Relaxed structures: Ca2Mn2P2N

Films of Ca2Mn2P2N with (010) faces were cut to different thicknesses. Each has the bulk's composition, and bare surfaces. Indices refer to the conventional cell of the ordered crystal (C2/m). The in-plane lattice was held at the bulk's, and all atoms relaxed.

Ca2Mn2P2N (C2/m), relaxed in r2SCAN:
{"group": "C2/m", "cell": {"a": 10.59, "b": 3.688, "c": 6.668, "beta": 123.43}, "sites": [["Ca", "4i", 0.0593, 0.5, 0.3069], ["Mn", "4i", 0.1862, 0, 0.0697], ["N", "2a", 0, 0, 0], ["P", "4i", 0.1877, 0, 0.7375]]}

The (010) surface of Ca2Mn2P2N (C2/m), 3.7 Å film, relaxed in PBEsol:
14
Lattice="8.7226 0.0006 0 -0.555 6.59 0 0 0 14.8401" pbc="T T F"
P 2.685 0.338 6.449
P 5.483 6.252 6.449
N 4.084 3.295 6.53
Ca 8.005 1.654 6.696
Mn 2.589 2.478 6.669
Mn 5.578 4.113 6.669
Ca 0.163 4.936 6.696
Ca 4.802 1.641 8.144
Ca 3.366 4.949 8.144
Mn 1.495 0.817 8.171
Mn 6.673 5.773 8.171
N 0 0 8.31
P 1.399 2.957 8.391
P 6.769 3.633 8.391

The (010) surface of Ca2Mn2P2N (C2/m), 3.7 Å film, relaxed in r2SCAN:
14
Lattice="8.8775 -0.0408 0 -0.5961 6.6413 0 0 0 14.8401" pbc="T T F"
P 2.668 0.327 6.459
N 4.141 3.3 6.501
P 5.613 6.274 6.459
Ca 8.155 1.63 6.742
Mn 2.643 2.472 6.652
Mn 5.638 4.128 6.652
Ca 0.127 4.97 6.742
Ca 4.864 1.629 8.098
Ca 3.418 4.971 8.098
Mn 1.498 0.828 8.188
Mn 6.784 5.773 8.188
N 0 0 8.339
P 1.472 2.974 8.381
P 6.809 3.627 8.381

The (010) surface of Ca2Mn2P2N (C2/m), 5.5 Å film, spin-polarized, relaxed in PBEsol:
21
Lattice="8.7226 0.0006 0 -0.555 6.59 0 0 0 16.6802" pbc="T T F"
P 2.615 0.352 6.454
Ca 8.053 1.604 6.544
Ca 0.114 4.987 6.544
P 5.552 6.239 6.454
N 4.084 3.295 6.556
Mn 2.561 2.51 6.653
Mn 5.607 4.081 6.653
N 0 0 8.34
Mn 1.548 0.805 8.34
Ca 4.764 1.615 8.34
P 1.261 3.043 8.34
P 6.906 3.548 8.34
Ca 3.403 4.975 8.34
Mn 6.62 5.786 8.34
Mn 2.561 2.51 10.027
Mn 5.607 4.081 10.027
Ca 8.053 1.604 10.136
N 4.084 3.295 10.124
Ca 0.114 4.987 10.136
P 2.615 0.352 10.227
P 5.552 6.239 10.227

The (010) surface of Ca2Mn2P2N (C2/m), 5.5 Å film, spin-polarized, relaxed in r2SCAN (doubtful):
21
Lattice="8.8775 -0.0408 0 -0.5961 6.6413 0 0 0 16.6802" pbc="T T F"
P 2.631 0.308 6.405
P 5.65 6.292 6.405
Ca 8.229 1.559 6.489
Ca 0.053 5.042 6.489
Mn 2.548 2.531 6.574
Mn 5.734 4.069 6.574
N 4.141 3.3 6.659
N 0 0 8.34
Mn 1.588 0.834 8.34
Ca 4.849 1.578 8.34
P 1.211 3.128 8.34
P 7.071 3.473 8.34
Ca 3.433 5.022 8.34
Mn 6.694 5.766 8.34
N 4.141 3.3 10.022
Mn 2.548 2.531 10.106
Mn 5.734 4.069 10.106
Ca 8.229 1.559 10.191
Ca 0.053 5.042 10.191
P 2.631 0.308 10.275
P 5.65 6.292 10.275

The (010) surface of Ca2Mn2P2N (C2/m), 7.4 Å film, spin-polarized, relaxed in PBEsol:
28
Lattice="8.7226 0.0006 0 -0.555 6.59 0 0 0 18.5203" pbc="T T F"
P 2.577 0.333 6.432
P 5.591 6.257 6.432
N 4.084 3.295 6.514
Ca 8.076 1.613 6.609
Mn 2.552 2.503 6.61
Mn 5.616 4.088 6.61
Ca 0.092 4.978 6.609
Mn 1.561 0.789 8.35
Ca 4.758 1.64 8.251
Ca 3.41 4.951 8.251
Mn 6.606 5.801 8.35
N 0 0 8.396
P 1.326 3.007 8.365
P 6.842 3.584 8.365
N 4.084 3.295 10.125
P 2.758 0.288 10.155
Mn 2.523 2.506 10.171
Mn 5.645 4.084 10.171
P 5.41 6.302 10.155
Ca 8.048 1.656 10.269
Ca 0.119 4.935 10.269
Mn 1.532 0.793 11.91
Ca 4.731 1.683 11.911
Ca 3.437 4.907 11.911
Mn 6.636 5.798 11.91
N 0 0 12.007
P 1.507 2.962 12.088
P 6.661 3.629 12.088

The (010) surface of Ca2Mn2P2N (C2/m), 7.4 Å film, spin-polarized, relaxed in r2SCAN (doubtful):
28
Lattice="8.8775 -0.0408 0 -0.5961 6.6413 0 0 0 18.5203" pbc="T T F"
P 2.619 0.271 6.374
Mn 2.531 2.533 6.365
Mn 5.75 4.068 6.365
P 5.662 6.33 6.374
N 4.141 3.3 6.51
Ca 8.242 1.568 6.587
Ca 0.04 5.033 6.587
Ca 4.819 1.636 8.185
Ca 3.463 4.965 8.185
P 1.306 3.093 8.309
P 6.976 3.508 8.309
N 0 0 8.417
Mn 1.625 0.801 8.362
Mn 6.657 5.799 8.362
N 4.141 3.3 10.103
P 2.835 0.208 10.212
Mn 2.516 2.499 10.159
Mn 5.766 4.102 10.159
P 5.447 6.393 10.212
Ca 8.2 1.624 10.335
Ca 0.082 4.977 10.335
Ca 4.776 1.692 11.933
Ca 3.505 4.909 11.933
N 0 0 12.01
P 1.521 3.03 12.147
P 6.76 3.571 12.147
Mn 1.61 0.768 12.155
Mn 6.672 5.833 12.155

The (010) surface of Ca2Mn2P2N (C2/m), 9.2 Å film, spin-polarized, relaxed in PBEsol:
35
Lattice="8.7226 0.0006 0 -0.555 6.59 0 0 0 20.3604" pbc="T T F"
P 2.6 0.336 6.435
P 5.567 6.254 6.435
Ca 8.067 1.619 6.579
Mn 2.555 2.504 6.614
N 4.084 3.295 6.579
Mn 5.613 4.086 6.614
Ca 0.1 4.972 6.579
Mn 1.567 0.787 8.334
Ca 4.755 1.642 8.305
Ca 3.412 4.948 8.305
Mn 6.601 5.804 8.334
N 0 0 8.358
P 1.321 3.01 8.361
P 6.847 3.58 8.361
P 2.725 0.327 10.18
Ca 8.06 1.613 10.18
Mn 2.513 2.525 10.18
N 4.084 3.295 10.18
Mn 5.654 4.066 10.18
Ca 0.108 4.977 10.18
P 5.442 6.264 10.18
N 0 0 12.003
Mn 1.567 0.787 12.026
P 1.321 3.01 11.999
P 6.847 3.58 11.999
Mn 6.601 5.804 12.026
Ca 4.755 1.642 12.055
Ca 3.412 4.948 12.055
Mn 2.555 2.504 13.746
Mn 5.613 4.086 13.746
Ca 8.067 1.619 13.781
N 4.084 3.295 13.781
Ca 0.1 4.972 13.781
P 2.6 0.336 13.926
P 5.567 6.254 13.926
